Relaxed structures: P63/mcm Hf5Al3N(10-11) on Fm-3m Al(100)

2 cells of Hf5Al3N(10-11) on 19 of Al(100), with [11-2-3] along [015]; the film is strained by +3.6% and +0.9% in the plane and −1.3% along its normal. The learned potential PET-MAD placed the film on the substrate, for up to three pairs of terminations. DFT then relaxed up to 6 Å on each side of the interface, with the rest of the substrate held and the rest of the film rigid, and the same atoms of each slab alone.

The interface (150 Al, 60 Hf and 12 N atoms), relaxed in r2SCAN+rVV10:
222
Lattice="-8.4381 -5.6254 0 5.6254 -14.0635 0 0 0 38.4" pbc="T T F"
Al -1.409 -18.286 7.283
Al -4.221 -15.473 7.283
Al -1.409 -15.473 7.283
Al 1.404 -15.473 7.283
Al -4.221 -12.661 7.283
Al -1.409 -12.661 7.283
Al 1.404 -12.661 7.283
Al 4.217 -12.661 7.283
Al -4.221 -9.848 7.283
Al -1.409 -9.848 7.283
Al 1.404 -9.848 7.283
Al -7.034 -7.035 7.283
Al -4.221 -7.035 7.283
Al -1.409 -7.035 7.283
Al 1.404 -7.035 7.283
Al -4.221 -4.222 7.283
Al -1.409 -4.223 7.283
Al 1.404 -4.223 7.283
Al -1.409 -1.41 7.283
Al -2.815 -16.878 9.313
Al -0.003 -16.878 9.313
Al -2.815 -14.065 9.313
Al -0.003 -14.065 9.313
Al 2.81 -14.065 9.313
Al -5.628 -11.252 9.313
Al -2.815 -11.252 9.313
Al -0.003 -11.252 9.313
Al 2.81 -11.252 9.313
Al -5.628 -8.44 9.313
Al -2.815 -8.44 9.313
Al -0.003 -8.44 9.313
Al 2.81 -8.44 9.313
Al -5.628 -5.627 9.313
Al -2.815 -5.627 9.313
Al -0.003 -5.627 9.313
Al -2.815 -2.814 9.313
Al -0.003 -2.814 9.313
Al -0.003 -0.002 9.313
Al -1.407 -18.283 11.327
Al -4.219 -15.47 11.327
Al -1.407 -15.47 11.327
Al 1.406 -15.47 11.327
Al -4.219 -12.657 11.327
Al -1.407 -12.657 11.327
Al 1.406 -12.657 11.327
Al 4.219 -12.657 11.327
Al -4.219 -9.845 11.327
Al -1.407 -9.845 11.327
Al 1.406 -9.845 11.327
Al -7.032 -7.032 11.327
Al -4.219 -7.032 11.327
Al -1.407 -7.032 11.327
Al 1.406 -7.032 11.327
Al -4.219 -4.219 11.327
Al -1.407 -4.219 11.327
Al 1.406 -4.219 11.327
Al -1.407 -1.407 11.327
Al -2.855 -16.845 13.309
Al 2.755 -14.081 13.322
Al 5.6 -14.028 13.281
Al -2.881 -11.23 13.342
Al -0.029 -11.221 13.32
Al 2.813 -11.229 13.322
Al -5.631 -8.409 13.283
Al -0.015 -8.416 13.34
Al -5.582 -5.583 13.289
Al -2.824 -5.62 13.344
Al -0.05 -5.617 13.272
Al -2.842 -2.822 13.335
Al -0.057 -2.806 13.253
Al -0.012 -16.802 13.384
Al -2.838 -14.047 13.376
Al -0.048 -14.045 13.357
Al -5.68 -11.226 13.356
Al -2.805 -8.393 13.357
Al 2.794 -8.388 13.364
Al -7.043 -7.001 15.133
Al -1.444 -18.262 15.192
Al 1.224 -4.099 15.231
Al -1.426 -1.486 15.21
Al -4.267 -15.436 15.345
Al 1.344 -12.582 15.275
Al -1.547 -12.541 15.316
Al -4.298 -9.755 15.322
Al -4.172 -6.972 15.347
Al 4.083 -12.777 15.362
Al -1.396 -9.732 15.355
Al 1.438 -9.745 15.358
Al 1.023 -6.879 15.409
Al -1.453 -15.427 15.536
Al 1.41 -15.43 15.47
Al -4.409 -12.6 15.464
Al -4.218 -4.134 15.466
Al -1.442 -5.001 15.571
Al -1.841 -7.419 16.722
Al -2.899 -17.08 17.046
Al -0.114 -13.813 17.167
Al -5.988 -10.993 17.157
Al -6.024 -5.563 17.151
Al -0.018 -11.122 17.317
Al -2.915 -10.91 17.363
Al -1.718 -3.126 17.352
Al -2.974 -13.721 17.536
Al 0.573 -8.372 17.515
Al -7.147 -8.213 17.497
Al 4.139 -14.505 17.666
Al 2.569 -12.3 17.689
Al -4.328 -8.524 17.748
Al 3.1 -9.296 17.813
Al -3.513 -5.104 17.909
Hf -0.278 -5.48 18.368
Hf -1.299 -15.6 18.912
Al 2.119 -16.053 19.01
Al -1.249 -9.381 19.044
Al -2.283 -18.947 19.07
Al -4.627 -11.971 19.128
Al -2.655 -7.09 19.316
Al 4.376 -11.164 19.368
Al 0.838 -13.681 19.584
Al -6.326 -9.686 19.58
Hf -5.523 -6.718 19.637
Hf -1.707 -12.211 19.654
Hf 1.471 -10.613 19.728
Hf -0.429 -2.279 19.73
Al 1.666 -7.735 19.762
Al -5.438 -3.877 19.871
Hf 3.541 -13.834 20.577
Hf -3.558 -9.665 20.631
Hf -4.107 -14.232 20.74
Hf -2.728 -4.388 20.718
N -2.397 -2.065 20.686
N -3.628 -11.928 20.764
Hf -0.67 -7.306 21.203
Hf -2.105 -17.067 21.332
Al 0.043 -4.559 21.438
Al -1.309 -14.359 21.526
Al -0.755 -10.211 21.502
Al -7.711 -5.989 21.472
Hf 1.163 -15.991 21.743
Hf -5.829 -11.748 21.802
Al 3.436 -11.222 21.887
Al -3.584 -7.02 21.862
Hf 0.875 -12.434 22.012
Hf -6.129 -8.308 22.001
N -4.756 -13.486 22.748
N -3.349 -3.641 22.748
Hf -1.416 -2.301 22.738
Hf -2.771 -12.14 22.762
Hf 1.731 -9.166 22.824
Hf -5.282 -4.96 22.83
Hf 5.059 -12.928 23.438
Hf -1.972 -8.686 23.437
Al 2.477 -14.218 23.507
Al -4.538 -10 23.549
Hf -3.681 -15.191 23.817
Al 0.329 -6.933 23.816
Hf -2.276 -5.358 23.806
Al -1.062 -16.799 23.873
Hf -0.34 -13.997 24.133
Al -7.386 -6.858 24.14
Hf 1.037 -4.135 24.116
Al -0.359 -11.068 24.169
Hf -5.364 -12.707 24.805
Hf -3.958 -2.862 24.805
N 2.711 -9.361 24.908
N -4.321 -5.142 24.908
Hf 2.355 -11.639 25.007
Hf -4.677 -7.42 25.007
Hf 4.319 -14.598 25.622
Al -2.652 -13.243 25.617
Hf -2.713 -10.378 25.622
Al -1.246 -3.399 25.617
Al -3.378 -17.438 25.99
Hf 0.661 -9.168 25.994
Al -1.971 -7.593 25.99
Hf -6.37 -4.949 25.994
Al 1.515 -14.306 26.294
Al -5.516 -10.087 26.294
Hf -1.068 -15.62 26.368
Hf 0.338 -5.776 26.368
Hf 3.661 -9.556 26.986
Hf -3.371 -5.337 26.986
Hf -0.188 -12.184 27.068
N 1.753 -10.87 27.063
Hf -7.219 -7.965 27.068
N -5.278 -6.651 27.063
Hf -3.929 -11.831 27.761
Hf -2.523 -1.986 27.761
Al 0.541 -17.354 27.938
Al 1.947 -7.509 27.938
Hf 2.843 -12.571 28.118
Hf -4.189 -8.352 28.118
Al 5.4 -14.129 28.154
Al -1.631 -9.91 28.154
Al -2.334 -14.117 28.387
Al -0.928 -4.273 28.387
Hf -2.34 -16.969 28.586
Hf -0.934 -7.125 28.586
N 0.72 -12.393 29.087
Hf 1.089 -10.1 29.098
N -6.311 -8.174 29.087
Hf -5.943 -5.881 29.098
Hf 0.44 -14.698 29.183
Hf 1.847 -4.854 29.183
Hf -4.551 -13.524 30.033
Hf -3.145 -3.679 30.033
Hf -1.393 -12.111 30.064
Hf 0.013 -2.267 30.064
Al 3.781 -10.723 30.179
Al -3.251 -6.504 30.179
Al 3.17 -14.781 30.332
Al -3.861 -10.562 30.332
Al -0.345 -17.361 30.571
Al 1.061 -7.517 30.571
Hf -2.963 -18.751 30.737
Hf -1.557 -8.906 30.737
Hf 1.45 -12.613 31.022
Hf -5.582 -8.394 31.022
Hf -1.912 -15.023 31.133
Hf -0.506 -5.179 31.133
N -0.375 -13.657 31.194
N 1.031 -3.813 31.194

The strained slab of P63/mcm Hf5Al3N(10-11) alone (36 Al, 60 Hf and 12 N atoms), relaxed in r2SCAN+rVV10:
108
Lattice="-8.4381 -5.6254 0 5.6254 -14.0635 0 0 0 25.6" pbc="T T F"
Hf -1.635 -15.279 6.775
Hf -0.228 -5.435 6.775
Al 4.125 -11.14 6.902
Al -2.906 -6.922 6.902
Al 0.658 -13.639 7.104
Al -6.373 -9.421 7.104
Al 0.123 -17.665 7.411
Al 1.53 -7.82 7.41
Hf -1.925 -12.262 7.506
Hf 1.421 -10.637 7.452
Hf -5.611 -6.419 7.452
Hf -0.519 -2.417 7.506
Hf 3.374 -13.867 8.345
N -3.839 -11.848 8.281
Hf -3.657 -9.648 8.345
N -2.433 -2.004 8.281
Hf -4.265 -14.115 8.424
Hf -2.859 -4.271 8.424
Hf -2.241 -17.148 8.765
Hf -0.835 -7.304 8.765
Al -0.875 -10.139 9
Al -7.907 -5.919 9
Hf 1.149 -15.857 9.282
Hf -5.883 -11.637 9.282
Al -1.533 -14.386 9.377
Al -0.127 -4.542 9.377
Al 3.326 -11.145 9.512
Al -3.706 -6.927 9.512
Hf 0.743 -12.41 9.595
Hf -6.29 -8.191 9.595
N -4.86 -13.356 10.393
Hf -2.9 -12.054 10.442
Hf 1.634 -9.071 10.443
Hf -5.397 -4.852 10.443
N -3.454 -3.511 10.393
Hf -1.494 -2.21 10.442
Hf 5.01 -12.808 11.047
Hf -2.022 -8.589 11.048
Al 2.399 -14.112 11.126
Al -4.632 -9.893 11.126
Al -1.149 -16.586 11.371
Al 0.257 -6.741 11.37
Hf -3.787 -15.105 11.488
Hf -2.381 -5.26 11.488
Al -0.451 -10.935 11.776
Al -7.483 -6.716 11.776
Hf -0.402 -13.802 11.851
Hf 1.005 -3.958 11.851
Hf -5.465 -12.606 12.441
Hf -4.058 -2.762 12.441
N 2.61 -9.261 12.544
N -4.421 -5.042 12.544
Hf 2.254 -11.538 12.643
Hf -4.777 -7.319 12.643
Hf 4.218 -14.497 13.258
Al -2.753 -13.143 13.253
Hf -2.813 -10.278 13.258
Al -1.346 -3.298 13.253
Al -3.478 -17.337 13.626
Hf 0.561 -9.067 13.631
Al -2.072 -7.493 13.626
Hf -6.471 -4.848 13.631
Al 1.415 -14.205 13.93
Al -5.617 -9.986 13.93
Hf -1.169 -15.52 14.004
Hf 0.237 -5.676 14.004
Hf 3.56 -9.456 14.622
Hf -3.472 -5.237 14.622
Hf -0.288 -12.083 14.705
N 1.653 -10.77 14.699
Hf -7.32 -7.864 14.705
N -5.379 -6.551 14.699
Hf -4.03 -11.73 15.398
Hf -2.624 -1.886 15.398
Al 0.44 -17.253 15.574
Al 1.847 -7.409 15.574
Al 5.3 -14.028 15.79
Hf 2.742 -12.471 15.754
Al -1.732 -9.809 15.79
Hf -4.289 -8.252 15.754
Al -2.435 -14.017 16.024
Al -1.028 -4.172 16.024
Hf -2.441 -16.869 16.223
Hf -1.034 -7.024 16.223
N 0.62 -12.293 16.724
Hf 0.989 -9.999 16.735
N -6.412 -8.074 16.724
Hf -6.043 -5.78 16.735
Hf 0.34 -14.598 16.819
Hf 1.746 -4.754 16.819
Hf -4.652 -13.423 17.669
Hf -1.494 -12.011 17.701
Hf -3.245 -3.579 17.669
Hf -0.087 -2.167 17.701
Al 3.681 -10.622 17.815
Al -3.351 -6.403 17.815
Al 3.07 -14.681 17.969
Al -3.962 -10.462 17.969
Al -0.446 -17.261 18.207
Al 0.961 -7.416 18.207
Hf -3.064 -18.65 18.373
Hf -1.657 -8.806 18.373
Hf 1.35 -12.513 18.658
Hf -5.682 -8.294 18.658
Hf -2.013 -14.923 18.769
N -0.475 -13.556 18.831
Hf -0.606 -5.079 18.769
N 0.931 -3.712 18.831

The interface (150 Al, 60 Hf and 12 N atoms), relaxed in r2SCAN+rVV10:
222
Lattice="-8.4381 -5.6254 0 5.6254 -14.0635 0 0 0 38.4" pbc="T T F"
Al -1.409 -18.286 7.252
Al -4.221 -15.473 7.252
Al -1.409 -15.473 7.252
Al 1.404 -15.473 7.252
Al -4.221 -12.661 7.252
Al -1.409 -12.661 7.252
Al 1.404 -12.661 7.252
Al 4.217 -12.661 7.252
Al -4.221 -9.848 7.252
Al -1.409 -9.848 7.252
Al 1.404 -9.848 7.252
Al -7.034 -7.035 7.252
Al -4.221 -7.035 7.252
Al -1.409 -7.035 7.252
Al 1.404 -7.035 7.252
Al -4.221 -4.222 7.252
Al -1.409 -4.223 7.252
Al 1.404 -4.223 7.252
Al -1.409 -1.41 7.252
Al -2.815 -16.878 9.281
Al -0.003 -16.878 9.281
Al -2.815 -14.065 9.281
Al -0.003 -14.065 9.281
Al 2.81 -14.065 9.281
Al -5.628 -11.252 9.281
Al -2.815 -11.252 9.281
Al -0.003 -11.252 9.281
Al 2.81 -11.252 9.281
Al -5.628 -8.44 9.281
Al -2.815 -8.44 9.281
Al -0.003 -8.44 9.281
Al 2.81 -8.44 9.281
Al -5.628 -5.627 9.281
Al -2.815 -5.627 9.281
Al -0.003 -5.627 9.281
Al -2.815 -2.814 9.281
Al -0.003 -2.814 9.281
Al -0.003 -0.002 9.281
Al -1.407 -18.283 11.295
Al -4.219 -15.47 11.295
Al -1.407 -15.47 11.295
Al 1.406 -15.47 11.295
Al -4.219 -12.657 11.295
Al -1.407 -12.657 11.295
Al 1.406 -12.657 11.295
Al 4.219 -12.657 11.295
Al -4.219 -9.845 11.295
Al -1.407 -9.845 11.295
Al 1.406 -9.845 11.295
Al -7.032 -7.032 11.295
Al -4.219 -7.032 11.295
Al -1.407 -7.032 11.295
Al 1.406 -7.032 11.295
Al -4.219 -4.219 11.295
Al -1.407 -4.219 11.295
Al 1.406 -4.219 11.295
Al -1.407 -1.407 11.295
Al -5.633 -11.246 13.24
Al -5.598 -8.402 13.228
Al 2.849 -8.395 13.238
Al -2.818 -16.875 13.328
Al -0.026 -16.88 13.319
Al -2.772 -14.079 13.293
Al 5.559 -14.048 13.298
Al -2.74 -11.261 13.27
Al -0.001 -11.304 13.339
Al 2.811 -11.309 13.262
Al -2.736 -8.43 13.294
Al -0.02 -8.424 13.303
Al -0.058 -5.665 13.345
Al -5.654 -5.588 13.294
Al -2.753 -5.564 13.29
Al -2.846 -2.824 13.316
Al -0.082 -2.82 13.265
Al 0.023 -14.075 13.38
Al 2.786 -14.079 13.39
Al 1.444 -9.812 14.984
Al 1.375 -4.173 15.035
Al -4.048 -9.899 15.108
Al -4.11 -6.918 15.091
Al -4.254 -15.525 15.215
Al -4.215 -12.641 15.193
Al -7.182 -6.992 15.195
Al 4.165 -12.688 15.346
Al -1.423 -18.269 15.418
Al -1.475 -15.515 15.449
Al 1.349 -15.512 15.369
Al -1.395 -12.645 15.422
Al 1.385 -6.972 15.371
Al -4.113 -4.22 15.423
Al -1.513 -1.826 15.49
Al -1.294 -9.871 15.586
Al -1.382 -7.138 15.621
Al 1.452 -12.501 15.898
Al -1.02 -4.496 16.267
Al -5.499 -8.427 16.594
Al -3.184 -14.018 17.206
Al -0.231 -0.18 17.197
Al -5.822 -5.855 17.305
Al -0.153 -14.126 17.372
Al 1.193 -10.111 17.435
Al 0.011 -16.884 17.483
Al 2.739 -14.471 17.482
Al -5.39 -12.652 17.547
Al -3.086 -6.072 17.475
Al 1.446 -4.858 17.548
Al 3.982 -11.125 17.684
Al -2.864 -3.154 17.729
Al -4.061 -10.358 17.789
Al -1.463 -11.398 17.998
Al -1.769 -8.431 18.197
Al 0.694 -7.524 18.369
Al -0.101 -2.55 18.424
Al -2.161 -17.963 18.666
Hf 1.555 -12.427 19.059
N -0.151 -13.788 19.225
N 1.194 -3.846 19.207
Hf -1.959 -15.268 19.317
Hf -5.38 -8.23 19.259
Hf -0.784 -5.258 19.262
Hf 2.907 -9.042 19.483
Hf -4.497 -4.707 19.515
Al -3.457 -12.729 19.809
Al 0.016 -10.135 19.82
Al -7.072 -6.099 19.863
Hf 4.193 -14.288 19.992
Hf 1.02 -15.5 20.091
Hf -6.144 -11.314 20.136
Hf -2.826 -9.931 20.288
Al -2.864 -7.057 20.329
Al -2.208 -3.055 20.257
Al 4.242 -11.437 20.419
Hf -0.805 -12.991 21.141
N 0.252 -5.426 21.214
Hf 0.546 -3.158 21.228
N -1.058 -15.308 21.25
Hf -0.143 -7.681 21.279
Hf -1.453 -17.569 21.385
Al 2.013 -13.457 21.813
Hf 1.895 -10.6 21.81
Hf -5.142 -6.408 21.838
Al -5.098 -9.328 21.952
Al 2.631 -7.89 22.14
Al -4.329 -3.618 22.145
Hf -3.214 -15.092 22.248
Hf -1.84 -5.242 22.273
Al -8.01 -6.126 22.438
Hf -3.591 -11.661 22.468
Al -0.964 -10.378 22.479
Hf -2.132 -1.668 22.589
Hf -0.139 -15.432 23.249
Hf 1.219 -5.619 23.233
N -2.117 -16.782 23.34
N -0.732 -6.961 23.298
Hf 4.374 -12.499 23.387
Hf -2.659 -8.296 23.379
Al -1.889 -13.306 24.004
Hf 0.762 -12.095 23.979
Hf -6.338 -7.848 24.008
Al -0.513 -3.484 24.04
Al 3.003 -10.242 24.362
Hf 0.369 -8.669 24.361
Al -4.029 -6.023 24.362
Hf -6.663 -4.45 24.361
Al 2.275 -14.431 24.736
Hf -4.697 -13.076 24.732
Al -4.756 -10.212 24.736
Hf -3.291 -3.232 24.732
Hf -2.729 -16.04 25.342
Hf -1.322 -6.196 25.342
N -3.092 -18.32 25.445
N -1.685 -8.476 25.445
Hf -2.041 -10.753 25.544
Hf -0.635 -0.909 25.544
Hf -0.085 -13.736 26.117
Hf 1.322 -3.892 26.117
Al -0.017 -16.577 26.154
Al 1.39 -6.732 26.154
Hf 3.313 -12.467 26.496
Hf -3.719 -8.248 26.496
Al 0.657 -10.959 26.578
Al -6.375 -6.74 26.578
Al -2.876 -13.441 26.848
Al -1.47 -3.596 26.848
Hf 2.909 -9.066 26.947
Hf -4.123 -4.847 26.947
Hf -2.12 -18.51 27.519
Hf 2.426 -15.523 27.549
Hf -4.606 -11.304 27.549
Hf -0.713 -8.666 27.519
N 4.365 -14.2 27.576
N -2.667 -9.982 27.576
Hf -1.2 -15.167 28.325
Hf 0.206 -5.323 28.325
Al -3.806 -16.414 28.414
Al -2.399 -6.569 28.414
Al 1.027 -13.245 28.645
Al -6.005 -9.026 28.645
Hf -1.61 -11.681 28.696
Hf -0.203 -1.836 28.696
Al 0.321 -17.499 29.102
Hf 1.784 -10.503 29.135
Al 1.727 -7.654 29.102
Hf -5.248 -6.284 29.135
Hf -3.848 -13.725 29.641
Hf 3.766 -13.442 29.581
Hf -3.265 -9.223 29.581
Hf -2.441 -3.88 29.641
N -3.697 -11.522 29.658
N -2.291 -1.677 29.658
Hf 1.461 -15.333 30.534
Hf -5.571 -11.114 30.534
Al -0.537 -9.726 30.453
Al -7.568 -5.507 30.453
Hf -1.959 -16.756 30.572
Hf -0.552 -6.911 30.572
Al -1.069 -13.885 30.799
Al 0.338 -4.041 30.799
Al 3.775 -10.688 31.069
Al -3.257 -6.469 31.069
Hf 1.187 -12.236 31.207
Hf -5.845 -8.017 31.207

The strained slab of P63/mcm Hf5Al3N(10-11) alone (36 Al, 60 Hf and 12 N atoms), relaxed in r2SCAN+rVV10:
108
Lattice="-8.4381 -5.6254 0 5.6254 -14.0635 0 0 0 25.6" pbc="T T F"
N 0.004 -14.043 6.761
Hf 1.485 -12.643 6.83
Hf -5.547 -8.424 6.83
N 1.41 -4.199 6.761
Hf -1.841 -15.033 6.961
Hf -0.435 -5.189 6.96
Hf 2.6 -8.87 7.25
Hf -4.431 -4.651 7.25
Al -0.078 -10.328 7.406
Al -7.11 -6.109 7.406
Al -3.522 -12.857 7.614
Al -2.115 -3.012 7.613
Al 4.264 -11.268 7.78
Al -2.767 -7.049 7.78
Hf 0.986 -15.553 7.936
Hf 4.137 -14.113 7.894
Hf -6.046 -11.334 7.936
Hf -2.895 -9.894 7.894
Hf -0.821 -12.972 8.808
Hf 0.585 -3.128 8.808
Hf -1.474 -17.571 8.903
N -1.126 -15.272 8.879
Hf -0.068 -7.726 8.903
N 0.28 -5.427 8.879
Hf 1.934 -10.68 9.354
Hf -5.098 -6.461 9.354
Al 1.93 -13.532 9.574
Al -5.102 -9.313 9.574
Hf -3.225 -15.102 9.869
Al 2.631 -7.928 9.853
Hf -1.818 -5.258 9.869
Al -4.401 -3.709 9.853
Al -0.961 -10.336 10.038
Al -7.992 -6.117 10.038
Hf -3.534 -11.604 10.143
Hf -2.128 -1.76 10.142
N -2.143 -16.804 10.902
Hf -0.189 -15.469 10.902
N -0.736 -6.959 10.902
Hf 1.218 -5.625 10.902
Hf 4.362 -12.515 10.98
Hf -2.67 -8.296 10.98
Al -1.916 -13.326 11.639
Hf 0.697 -12.038 11.604
Hf -6.334 -7.819 11.603
Al -0.509 -3.482 11.639
Al 2.994 -10.238 11.979
Hf 0.36 -8.665 11.978
Al -4.038 -6.019 11.979
Hf -6.672 -4.446 11.978
Hf -4.706 -13.072 12.349
Hf -3.3 -3.228 12.349
Al 2.267 -14.427 12.353
Al -4.765 -10.208 12.353
Hf -2.738 -16.037 12.959
Hf -1.331 -6.192 12.959
N -3.1 -18.317 13.062
N -1.694 -8.472 13.062
Hf -2.05 -10.749 13.161
Hf -0.644 -0.905 13.161
Hf -0.094 -13.733 13.734
Hf 1.313 -3.888 13.734
Al -0.025 -16.573 13.771
Al 1.381 -6.729 13.771
Hf 3.304 -12.463 14.113
Hf -3.727 -8.244 14.113
Al 0.648 -10.955 14.195
Al -6.384 -6.736 14.195
Al -2.885 -13.437 14.465
Al -1.478 -3.592 14.465
Hf 2.9 -9.063 14.564
Hf -4.131 -4.844 14.564
Hf -2.129 -18.506 15.136
Hf -0.722 -8.662 15.136
Hf 2.417 -15.52 15.166
N 4.356 -14.197 15.193
Hf -4.615 -11.301 15.166
N -2.676 -9.978 15.193
Hf -1.209 -15.164 15.942
Hf 0.197 -5.319 15.942
Al -3.814 -16.41 16.031
Al -2.408 -6.566 16.031
Al 1.018 -13.242 16.262
Hf -1.618 -11.677 16.313
Al -6.014 -9.022 16.262
Hf -0.212 -1.833 16.313
Al 0.312 -17.495 16.719
Al 1.718 -7.651 16.719
Hf 1.775 -10.5 16.752
Hf -5.257 -6.281 16.752
Hf 3.758 -13.438 17.198
Hf -3.274 -9.219 17.198
Hf -3.857 -13.721 17.258
N -3.706 -11.518 17.275
Hf -2.45 -3.877 17.258
N -2.3 -1.674 17.275
Al -0.545 -9.723 18.07
Al -7.577 -5.503 18.07
Hf -1.968 -16.752 18.189
Hf 1.452 -15.329 18.151
Hf -5.58 -11.111 18.151
Hf -0.561 -6.907 18.189
Al -1.077 -13.881 18.416
Al 0.329 -4.037 18.416
Al 3.766 -10.684 18.686
Al -3.266 -6.465 18.686
Hf 1.178 -12.232 18.824
Hf -5.853 -8.013 18.824
